Relaxed structures: P4/mmm MnAl(201) on Fm-3m Au(111)

2 cells of MnAl(201) on 6 of Au(111), with [010] along [10-1]; the film is strained by +4.2% and −0.3% in the plane and −2.2% along its normal. The learned potential PET-MAD placed the film on the substrate, for up to three pairs of terminations. DFT then relaxed up to 6 Å on each side of the interface, with the rest of the substrate held and the rest of the film rigid, and the same atoms of each slab alone.

The interface (18 Al, 30 Au and 18 Mn atoms), relaxed in r2SCAN+rVV10:
66
Lattice="2.9074 0 0 0 15.107 0 0 0 35.84" pbc="T T F"
Au 0.002 1.676 6.897
Au 1.455 4.194 6.897
Au 0.002 6.712 6.897
Au 1.455 9.229 6.897
Au 0.002 11.747 6.897
Au 1.455 14.265 6.897
Au 1.454 2.514 9.325
Au 0 5.032 9.325
Au 1.454 7.55 9.325
Au 0 10.067 9.325
Au 1.454 12.585 9.325
Au 0 15.103 9.325
Au 1.454 0.839 11.696
Au 0 3.357 11.696
Au 1.454 5.875 11.696
Au 0 8.393 11.696
Au 1.454 10.911 11.696
Au 0 13.428 11.696
Au 0.923 4.385 14.018
Au 0.516 11.936 14.016
Au 0.692 7.197 14.088
Au 0.746 14.752 14.089
Au 2.246 1.984 14.466
Au 2.102 9.534 14.47
Au 2.199 5.8 16.063
Au 2.146 13.352 16.061
Au 0.727 3.338 16.704
Au 0.712 10.89 16.704
Au 2.167 0.946 17.218
Au 2.177 8.499 17.223
Mn 0.733 6.476 18.173
Mn 0.705 14.031 18.171
Al 2.18 4.31 18.681
Al 2.165 11.865 18.68
Mn 0.719 2.121 19.288
Mn 0.719 9.677 19.29
Al 2.168 0.004 20.083
Al 2.177 7.558 20.083
Mn 0.716 12.94 20.65
Mn 0.722 5.386 20.651
Al 2.173 3.238 21.257
Al 2.171 10.792 21.258
Mn 0.718 1.126 21.941
Mn 0.72 8.681 21.941
Al 2.174 6.51 22.597
Al 2.171 14.063 22.597
Mn 0.719 4.335 23.219
Mn 0.718 11.888 23.219
Al 2.172 2.196 23.902
Al 2.172 9.749 23.902
Mn 0.719 0.051 24.536
Mn 0.719 7.605 24.536
Al 2.172 5.46 25.171
Al 2.172 13.014 25.171
Mn 0.719 3.315 25.805
Mn 0.719 10.869 25.805
Al 2.172 1.171 26.44
Al 2.172 8.724 26.44
Mn 0.719 6.579 27.074
Mn 0.719 14.133 27.074
Al 2.172 4.435 27.709
Al 2.172 11.988 27.709
Mn 0.719 2.29 28.343
Mn 0.719 9.843 28.343
Al 2.172 0.145 28.977
Al 2.172 7.699 28.977

The strained slab of P4/mmm MnAl(201) alone (18 Al and 18 Mn atoms), relaxed in r2SCAN+rVV10:
36
Lattice="2.9074 0 0 0 15.107 0 0 0 24" pbc="T T F"
Mn 0.717 6.447 6.48
Mn 0.717 14 6.48
Al 2.171 4.285 7.05
Al 2.171 11.838 7.05
Mn 0.717 2.058 7.601
Mn 0.717 9.612 7.601
Al 2.171 7.476 8.447
Al 2.171 15.03 8.447
Mn 0.717 5.325 9.11
Mn 0.717 12.879 9.11
Al 2.171 3.173 9.662
Al 2.171 10.727 9.662
Mn 0.717 1.045 10.346
Mn 0.717 8.599 10.346
Al 2.171 6.446 11.017
Al 2.171 14 11.017
Mn 0.717 4.255 11.64
Mn 0.717 11.808 11.64
Al 2.171 2.119 12.317
Al 2.171 9.673 12.317
Mn 0.717 7.528 12.952
Mn 0.717 15.082 12.952
Al 2.171 5.383 13.586
Al 2.171 12.937 13.586
Mn 0.717 3.239 14.221
Mn 0.717 10.792 14.221
Al 2.171 1.094 14.855
Al 2.171 8.648 14.855
Mn 0.717 6.503 15.49
Mn 0.717 14.056 15.49
Al 2.171 4.358 16.124
Al 2.171 11.912 16.124
Mn 0.717 2.213 16.759
Mn 0.717 9.767 16.759
Al 2.171 0.069 17.393
Al 2.171 7.622 17.393

The interface (18 Al, 30 Au and 18 Mn atoms), relaxed in r2SCAN+rVV10:
66
Lattice="2.9074 0 0 0 15.107 0 0 0 35.84" pbc="T T F"
Au 0.002 1.676 6.934
Au 1.455 4.194 6.934
Au 0.002 6.712 6.934
Au 1.455 9.229 6.934
Au 0.002 11.747 6.934
Au 1.455 14.265 6.934
Au 1.454 2.514 9.361
Au 0 5.032 9.361
Au 1.454 7.55 9.361
Au 0 10.067 9.361
Au 1.454 12.585 9.361
Au 0 15.103 9.361
Au 1.454 0.839 11.733
Au 0 3.357 11.733
Au 1.454 5.875 11.733
Au 0 8.393 11.733
Au 1.454 10.911 11.733
Au 0 13.428 11.733
Au 2.102 4.396 14.125
Au 2.19 7.186 14.073
Au 2.305 11.947 14.118
Au 2.216 14.747 14.072
Au 0.709 2.045 14.476
Au 0.79 9.594 14.471
Au 0.77 13.324 16.148
Au 0.731 5.772 16.155
Au 2.199 0.68 16.694
Au 2.209 8.236 16.693
Au 0.744 3.041 17.263
Au 0.756 10.597 17.26
Al 2.195 4.982 18.146
Al 2.212 12.538 18.142
Mn 0.749 7.147 18.718
Mn 0.751 14.7 18.718
Al 2.203 1.803 19.247
Al 2.205 9.357 19.246
Mn 0.747 3.898 20.06
Mn 0.753 11.453 20.058
Al 2.202 6.045 20.644
Al 2.206 13.599 20.644
Mn 0.75 0.675 21.216
Mn 0.751 8.229 21.216
Al 2.203 2.78 21.928
Al 2.205 10.334 21.927
Mn 0.749 4.935 22.567
Mn 0.751 12.488 22.567
Al 2.204 7.109 23.184
Al 2.204 14.663 23.184
Mn 0.75 1.685 23.862
Mn 0.75 9.238 23.862
Al 2.204 3.83 24.497
Al 2.204 11.383 24.497
Mn 0.75 5.974 25.131
Mn 0.75 13.528 25.131
Al 2.204 0.566 25.766
Al 2.204 8.119 25.766
Mn 0.75 2.71 26.4
Mn 0.75 10.264 26.4
Al 2.204 4.855 27.035
Al 2.204 12.409 27.035
Mn 0.75 7 27.669
Mn 0.75 14.553 27.669
Al 2.204 1.591 28.304
Al 2.204 9.144 28.304
Mn 0.75 3.736 28.938
Mn 0.75 11.289 28.938

The strained slab of P4/mmm MnAl(201) alone (18 Al and 18 Mn atoms), relaxed in r2SCAN+rVV10:
36
Lattice="2.9074 0 0 0 15.107 0 0 0 24" pbc="T T F"
Al 2.207 4.933 6.53
Al 2.207 12.487 6.53
Mn 0.753 7.078 7.118
Mn 0.753 14.632 7.118
Al 2.207 1.744 7.666
Al 2.207 9.298 7.666
Mn 0.753 3.841 8.399
Mn 0.753 11.395 8.399
Al 2.207 5.978 9.088
Al 2.207 13.532 9.088
Mn 0.753 0.617 9.719
Mn 0.753 8.17 9.719
Al 2.207 2.752 10.341
Al 2.207 10.305 10.341
Mn 0.753 4.885 11.02
Mn 0.753 12.439 11.02
Al 2.207 7.043 11.645
Al 2.207 14.597 11.645
Mn 0.753 1.643 12.317
Mn 0.753 9.197 12.317
Al 2.207 3.788 12.952
Al 2.207 11.342 12.952
Mn 0.753 5.933 13.586
Mn 0.753 13.486 13.586
Al 2.207 0.524 14.221
Al 2.207 8.078 14.221
Mn 0.753 2.669 14.855
Mn 0.753 10.222 14.855
Al 2.207 4.814 15.49
Al 2.207 12.367 15.49
Mn 0.753 6.958 16.124
Mn 0.753 14.512 16.124
Al 2.207 1.549 16.759
Al 2.207 9.103 16.759
Mn 0.753 3.694 17.393
Mn 0.753 11.248 17.393
